Relaxed structures from a DFT study of these cases:
- an inhibitor layer of pivalic acid (bound by tBuCOOH + OH* → C5H9O2* + H2O) on amorphous SiO2 with 4.1 OH per nm²
- a full inhibitor layer of pivalic acid (bound by tBuCOOH + OH* → C5H9O2* + H2O) on amorphous SiO2 with 4.1 OH per nm²

They can include metastable forms and reference structures, such as a clean host or a free molecule. Learned potentials proposed many of the starting structures, and made any amorphous part.

A slab (H12O60Si29), relaxed in r2SCAN+rVV10 with the first 34 atoms held:
101
Lattice="12.0481 0 0 -0.1842 12.0409 0 0 0 30" pbc="T T F"
H 6.495 8.504 6
H 1.397 2.37 6.221
H 5.891 4.253 6.189
H 11.44 11.547 6.235
O 0.269 11.591 6.618
O 0.771 2.226 6.933
O 8.161 3.645 7.092
H 10.633 4.226 7.212
Si 6.606 3.958 7.436
Si 6.571 8.685 7.449
Si 0.771 0.764 7.654
O 7.192 10.182 7.744
H 2.94 4.14 7.884
Si 9.444 3.98 8.027
O 5.941 2.668 8.148
O 7.549 7.546 8.092
O 5.076 8.57 8.086
O 2.237 0.405 8.21
O 6.488 5.182 8.481
O 9.145 0.083 8.704
O 11.695 0.874 8.784
O 9.067 5.368 8.81
O 3.884 10.753 8.875
O 9.703 2.679 8.951
Si 7.654 6.183 8.968
Si 7.948 10.878 9.001
Si 3.326 0.06 9.346
Si 10.2 1.178 9.301
Si 4.285 9.267 9.312
O 8.806 9.659 9.647
O 2.968 8.441 9.835
O 6.863 11.426 10.101
O 5.329 9.28 10.562
O 2.308 11.819 10.685
Si 3.01 4.297 9.331
O 3.009 5.892 9.457
O 4.472 1.164 9.662
Si 5.362 2.517 9.667
O 4.382 3.748 9.987
O 1.806 3.59 10.157
O 7.315 6.429 10.53
Si 2.849 7.019 10.573
O 6.526 2.624 10.811
O 10.334 1.086 10.903
Si 9.2 9.47 11.214
O 1.41 6.784 11.28
O 10.682 10.005 11.492
O 11.732 3.256 11.554
O 4.14 7.024 11.57
Si 1.3 3.313 11.675
O 8.998 7.961 11.715
Si 7.103 11.482 11.703
O 9.042 3.171 11.781
Si 10.453 2.35 11.921
Si 4.962 8.396 11.91
Si 7.607 2.439 12.005
Si 7.656 7.077 11.965
Si 2.012 0.286 12.14
O 7.936 0.86 12.07
O 8.187 10.367 12.107
O 1.961 1.918 12.222
O 0.331 11.8 12.371
O 6.409 7.997 12.496
O 1.688 4.575 12.644
O 5.857 11.288 12.715
Si 1.169 6.124 12.753
O 3.963 9.251 12.846
Si 11.434 10.576 12.802
O 7.94 6.017 13.137
O 11.708 6.168 13.34
O 0.253 9.327 13.336
O 2.759 11.62 13.271
O 10.713 1.805 13.41
O 7.129 2.77 13.527
O 1.968 7.177 13.716
O 10.386 11.22 13.887
Si 3.358 10.264 13.953
Si 1.162 8.45 14.363
H 7.98 10.28 14.4
Si 5.949 11.226 14.362
Si 10.312 0.685 14.498
Si 8.274 6.359 14.711
O 9.696 7.155 14.729
Si 7.376 1.816 14.827
O 7.128 10.221 14.849
O 6.236 0.689 14.927
O 8.764 0.979 14.865
Si 11.201 6.585 14.861
O 2.269 9.503 14.885
O 4.563 10.663 14.938
H 6.997 8.162 15.197
O 7.11 7.225 15.405
O 0.13 7.783 15.411
O 8.562 5.002 15.53
H 7.895 4.341 15.785
O 11.122 0.877 15.879
O 11.313 5.332 15.865
H 12.023 0.562 15.964
H 10.474 4.868 15.995
O 7.216 2.821 16.098
H 7.19 2.442 16.979

A slab (C15H36O63Si29), relaxed in r2SCAN+rVV10 with the first 34 atoms held:
143
Lattice="12.0481 0 0 -0.1842 12.0409 0 0 0 30" pbc="T T F"
H 6.495 8.504 6
H 1.397 2.37 6.221
H 5.891 4.253 6.189
H 11.44 11.547 6.235
O 0.269 11.591 6.618
O 0.771 2.226 6.933
O 8.161 3.645 7.092
H 10.633 4.226 7.212
Si 6.606 3.958 7.436
Si 6.571 8.685 7.449
Si 0.771 0.764 7.654
O 7.192 10.182 7.744
H 2.94 4.14 7.884
Si 9.444 3.98 8.027
O 5.941 2.668 8.148
O 7.549 7.546 8.092
O 5.076 8.57 8.086
O 2.237 0.405 8.21
O 6.488 5.182 8.481
O 9.145 0.083 8.704
O 11.695 0.874 8.784
O 9.067 5.368 8.81
O 3.884 10.753 8.875
O 9.703 2.679 8.951
Si 7.654 6.183 8.968
Si 7.948 10.878 9.001
Si 3.326 0.06 9.346
Si 10.2 1.178 9.301
Si 4.285 9.267 9.312
O 8.806 9.659 9.647
O 2.968 8.441 9.835
O 6.863 11.426 10.101
O 5.329 9.28 10.562
O 2.308 11.819 10.685
Si 3.005 4.297 9.332
O 2.998 5.893 9.464
O 4.473 1.164 9.657
Si 5.357 2.518 9.663
O 4.378 3.749 9.987
O 1.8 3.595 10.162
O 7.305 6.455 10.515
Si 2.847 7.022 10.578
O 6.528 2.625 10.796
O 10.325 1.099 10.906
Si 9.187 9.477 11.218
O 1.408 6.793 11.294
O 10.661 10.014 11.503
O 11.725 3.269 11.558
O 4.139 7.024 11.573
Si 1.296 3.31 11.679
O 9.004 7.967 11.732
Si 7.084 11.49 11.704
O 9.029 3.168 11.799
Si 10.448 2.361 11.926
Si 4.978 8.386 11.918
Si 7.588 2.442 12.005
Si 7.675 7.063 11.955
Si 1.999 0.283 12.138
O 7.926 0.863 12.079
O 8.152 10.353 12.11
O 1.958 1.919 12.223
O 0.306 11.809 12.285
O 6.416 7.941 12.518
O 1.68 4.575 12.653
O 5.827 11.307 12.702
Si 1.157 6.122 12.758
Si 11.432 10.609 12.792
O 4.001 9.226 12.888
O 8.037 5.907 13.005
O 2.767 11.582 13.217
O 11.689 6.149 13.349
O 0.255 9.361 13.327
O 10.735 1.821 13.418
O 7.049 2.787 13.505
O 1.927 7.177 13.742
O 10.358 11.237 13.871
Si 3.356 10.267 13.957
H 7.842 10.154 14.21
Si 1.138 8.478 14.362
Si 5.922 11.286 14.352
Si 10.271 0.692 14.461
Si 8.504 5.794 14.547
O 8.738 1.025 14.834
Si 7.35 1.859 14.809
O 9.083 4.313 14.785
O 6.18 0.76 14.897
Si 11.27 6.524 14.907
O 9.684 6.864 14.89
O 2.275 9.49 14.893
O 7.157 10.374 14.852
O 4.544 10.71 14.947
O 0.997 0.306 15.084
H 5.099 7.654 15.086
O 7.151 6.253 15.372
O 0.068 7.837 15.4
H 4.312 6.131 15.519
H 9.166 3.951 15.704
O 11.049 0.869 15.913
H 11.232 4.504 15.851
O 11.692 5.344 15.93
C 4.644 7.097 15.905
C 0.332 0.646 16.033
O 7.213 2.702 16.211
H 3.766 7.648 16.246
C 6.845 6.132 16.681
H 6.69 8.804 16.682
H 2.877 1.305 16.755
O 9.229 3.108 17.085
C 5.617 6.937 17.072
H 2.42 11.644 17.118
C 8.09 2.72 17.24
H 1.01 3.027 17.188
C 2.367 0.619 17.434
C 0.86 0.864 17.433
O 7.522 5.481 17.44
C 6.151 8.319 17.497
H 6.971 0.278 17.568
H 5.304 8.955 17.766
C 0.544 2.304 17.861
H 11.518 2.49 17.878
H 5.452 2.239 17.956
H 4.519 5.29 17.967
H 8.649 0.303 18.141
H 0.157 10.88 18.063
C 4.923 6.263 18.254
H 11.129 0.043 18.39
C 7.63 0.626 18.365
H 2.758 0.772 18.442
H 6.811 8.23 18.361
C -0.027 11.912 18.371
C 7.553 2.159 18.533
H 4.093 6.887 18.589
C 6.101 2.582 18.762
H 6.025 3.667 18.837
H 0.944 2.474 18.863
H 5.612 6.121 19.087
H 7.317 0.154 19.299
H 0.363 12.038 19.383
H 9.47 2.285 19.55
H 5.748 2.143 19.698
C 8.44 2.614 19.689
H 8.438 3.701 19.768
H 8.064 2.191 20.622
